Relaxed crystal structures

Li6MnCl8 (Fm-3m), relaxed in r2SCAN+U:
{"group": "Fm-3m", "cell": {"a": 10.296}, "sites": [["Li", "24d", 0, 0.25, 0.25], ["Mn", "4a", 0, 0, 0], ["Cl", "8c", 0.25, 0.25, 0.25], ["Cl", "24e", 0.2454, 0, 0]]}

Li24PbMn3Cl32 (I4/mmm), relaxed in r2SCAN+U:
{"group": "I4/mmm", "cell": {"a": 10.368, "c": 20.74}, "sites": [["Li", "8f", 0.25, 0.25, 0.25], ["Li", "8h", 0.2531, 0.2531, 0], ["Li", "16n", 0, 0.2498, 0.375], ["Li", "16n", 0, 0.2531, 0.1271], ["Pb", "2a", 0, 0, 0], ["Mn", "2b", 0, 0, 0.5], ["Mn", "4d", 0, 0.5, 0.25], ["Cl", "4e", 0, 0, 0.1355], ["Cl", "4e", 0, 0, 0.3775], ["Cl", "8g", 0, 0.5, 0.1288], ["Cl", "8i", 0.2708, 0, 0], ["Cl", "8j", 0.2575, 0.5, 0], ["Cl", "16m", 0.2493, 0.2493, 0.1249], ["Cl", "16n", 0, 0.2562, 0.2511]]}

Li24Mn3GeCl32 (I4/mmm), relaxed in r2SCAN+U:
{"group": "I4/mmm", "cell": {"a": 10.318, "c": 20.636}, "sites": [["Li", "8f", 0.25, 0.25, 0.25], ["Li", "8h", 0.2491, 0.2491, 0], ["Li", "16n", 0, 0.2499, 0.125], ["Li", "16n", 0, 0.2508, 0.3744], ["Mn", "2a", 0, 0, 0], ["Mn", "4d", 0, 0.5, 0.25], ["Ge", "2b", 0, 0, 0.5], ["Cl", "4e", 0, 0, 0.1226], ["Cl", "4e", 0, 0, 0.3724], ["Cl", "8g", 0, 0.5, 0.1278], ["Cl", "8i", 0.2445, 0, 0], ["Cl", "8j", 0.2449, 0.5, 0], ["Cl", "16m", 0.2498, 0.2498, 0.375], ["Cl", "16n", 0, 0.2551, 0.2497]]}

Li23CuMn4Cl32 (C2/m), relaxed in r2SCAN+U:
{"group": "C2/m", "cell": {"a": 22.996, "b": 10.298, "c": 10.29, "beta": 116.5}, "sites": [["Li", "2a", 0, 0, 0], ["Li", "2b", 0, 0.5, 0], ["Li", "2c", 0, 0, 0.5], ["Li", "4e", 0.25, 0.25, 0], ["Li", "4f", 0.25, 0.25, 0.5], ["Li", "4i", 0.2495, 0, 0.2495], ["Li", "4i", 0.25, 0, 0.7497], ["Li", "8j", 0.0001, 0.2503, 0.7497], ["Li", "8j", 0.1249, 0.2502, 0.1251], ["Li", "8j", 0.1248, 0.2504, 0.6251], ["Cu", "2d", 0, 0.5, 0.5], ["Mn", "4i", 0.125, 0, 0.8749], ["Mn", "4i", 0.3755, 0, 0.6243], ["Cl", "4g", 0, 0.2504, 0], ["Cl", "4h", 0, 0.2502, 0.5], ["Cl", "4i", 0.0023, 0, 0.7524], ["Cl", "4i", 0.1249, 0, 0.1204], ["Cl", "4i", 0.125, 0, 0.6296], ["Cl", "4i", 0.2477, 0, 0.9976], ["Cl", "4i", 0.2526, 0, 0.5022], ["Cl", "4i", 0.3752, 0, 0.8698], ["Cl", "4i", 0.3757, 0, 0.3793], ["Cl", "4i", 0.4982, 0, 0.7465], ["Cl", "8j", 0.125, 0.2453, 0.8751], ["Cl", "8j", 0.1248, 0.2548, 0.3753], ["Cl", "8j", 0.25, 0.2499, 0.2501]]}

Li23AgMn4Cl32 (C2/m), relaxed in r2SCAN+U:
{"group": "C2/m", "cell": {"a": 23.087, "b": 10.345, "c": 10.342, "beta": 116.42}, "sites": [["Li", "2a", 0, 0, 0], ["Li", "2b", 0, 0.5, 0], ["Li", "2c", 0, 0, 0.5], ["Li", "4e", 0.25, 0.25, 0], ["Li", "4f", 0.25, 0.25, 0.5], ["Li", "4i", 0.2473, 0, 0.2457], ["Li", "4i", 0.2501, 0, 0.7488], ["Li", "8j", 0.0004, 0.2477, 0.7522], ["Li", "8j", 0.1249, 0.2508, 0.126], ["Li", "8j", 0.1264, 0.2484, 0.6268], ["Ag", "2d", 0, 0.5, 0.5], ["Mn", "4i", 0.1249, 0, 0.3752], ["Mn", "4i", 0.3735, 0, 0.1214], ["Cl", "4g", 0, 0.2482, 0], ["Cl", "4h", 0, 0.2389, 0.5], ["Cl", "4i", 0.0026, 0, 0.251], ["Cl", "4i", 0.1249, 0, 0.1304], ["Cl", "4i", 0.1259, 0, 0.6205], ["Cl", "4i", 0.2469, 0, 0.4963], ["Cl", "4i", 0.2513, 0, 0.9993], ["Cl", "4i", 0.3688, 0, 0.3617], ["Cl", "4i", 0.3741, 0, 0.8777], ["Cl", "4i", 0.4963, 0, 0.2352], ["Cl", "8j", 0.1247, 0.2449, 0.3755], ["Cl", "8j", 0.1251, 0.2558, 0.8749], ["Cl", "8j", 0.2491, 0.2507, 0.2492]]}

NaLi23Mn4Cl32 (C2/m), relaxed in r2SCAN+U:
{"group": "C2/m", "cell": {"a": 23.073, "b": 10.338, "c": 10.338, "beta": 116.38}, "sites": [["Na", "2a", 0, 0, 0], ["Li", "2b", 0, 0.5, 0], ["Li", "2c", 0, 0, 0.5], ["Li", "2d", 0, 0.5, 0.5], ["Li", "4e", 0.25, 0.25, 0], ["Li", "4f", 0.25, 0.25, 0.5], ["Li", "4i", 0.2498, 0, 0.7513], ["Li", "4i", 0.2516, 0, 0.253], ["Li", "8j", 0.0005, 0.2526, 0.2526], ["Li", "8j", 0.125, 0.2496, 0.6261], ["Li", "8j", 0.1264, 0.2521, 0.1272], ["Mn", "4i", 0.1266, 0, 0.3794], ["Mn", "4i", 0.3751, 0, 0.125], ["Cl", "4g", 0, 0.2596, 0], ["Cl", "4h", 0, 0.2518, 0.5], ["Cl", "4i", 0.0039, 0, 0.2639], ["Cl", "4i", 0.1259, 0, 0.6228], ["Cl", "4i", 0.1303, 0, 0.1381], ["Cl", "4i", 0.2486, 0, 0.5007], ["Cl", "4i", 0.2529, 0, 0.0036], ["Cl", "4i", 0.3742, 0, 0.8796], ["Cl", "4i", 0.3749, 0, 0.3695], ["Cl", "4i", 0.4974, 0, 0.2489], ["Cl", "8j", 0.1253, 0.2446, 0.3756], ["Cl", "8j", 0.1247, 0.2551, 0.8755], ["Cl", "8j", 0.2493, 0.2494, 0.7495]]}

Li24CaMn3Cl32 (I4/mmm), relaxed in r2SCAN+U:
{"group": "I4/mmm", "cell": {"a": 10.334, "c": 20.668}, "sites": [["Li", "8f", 0.25, 0.25, 0.25], ["Li", "8h", 0.2519, 0.2519, 0], ["Li", "16n", 0, 0.2498, 0.375], ["Li", "16n", 0, 0.2519, 0.1262], ["Ca", "2a", 0, 0, 0], ["Mn", "2b", 0, 0, 0.5], ["Mn", "4d", 0, 0.5, 0.25], ["Cl", "4e", 0, 0, 0.1289], ["Cl", "4e", 0, 0, 0.3774], ["Cl", "8g", 0, 0.5, 0.1281], ["Cl", "8i", 0.2577, 0, 0], ["Cl", "8j", 0.2561, 0.5, 0], ["Cl", "16m", 0.2499, 0.2499, 0.125], ["Cl", "16n", 0, 0.2555, 0.2505]]}

Li24Mn3SnCl32 (I4/mmm), relaxed in r2SCAN+U:
{"group": "I4/mmm", "cell": {"a": 10.356, "c": 20.714}, "sites": [["Li", "8f", 0.25, 0.25, 0.25], ["Li", "8h", 0.2475, 0.2475, 0], ["Li", "16n", 0, 0.2498, 0.125], ["Li", "16n", 0, 0.2525, 0.3733], ["Mn", "2a", 0, 0, 0], ["Mn", "4d", 0, 0.5, 0.25], ["Sn", "2b", 0, 0, 0.5], ["Cl", "4e", 0, 0, 0.1225], ["Cl", "4e", 0, 0, 0.3662], ["Cl", "8g", 0, 0.5, 0.1286], ["Cl", "8i", 0.2429, 0, 0], ["Cl", "8j", 0.2325, 0.5, 0], ["Cl", "16m", 0.2494, 0.2494, 0.3751], ["Cl", "16n", 0, 0.256, 0.2491]]}
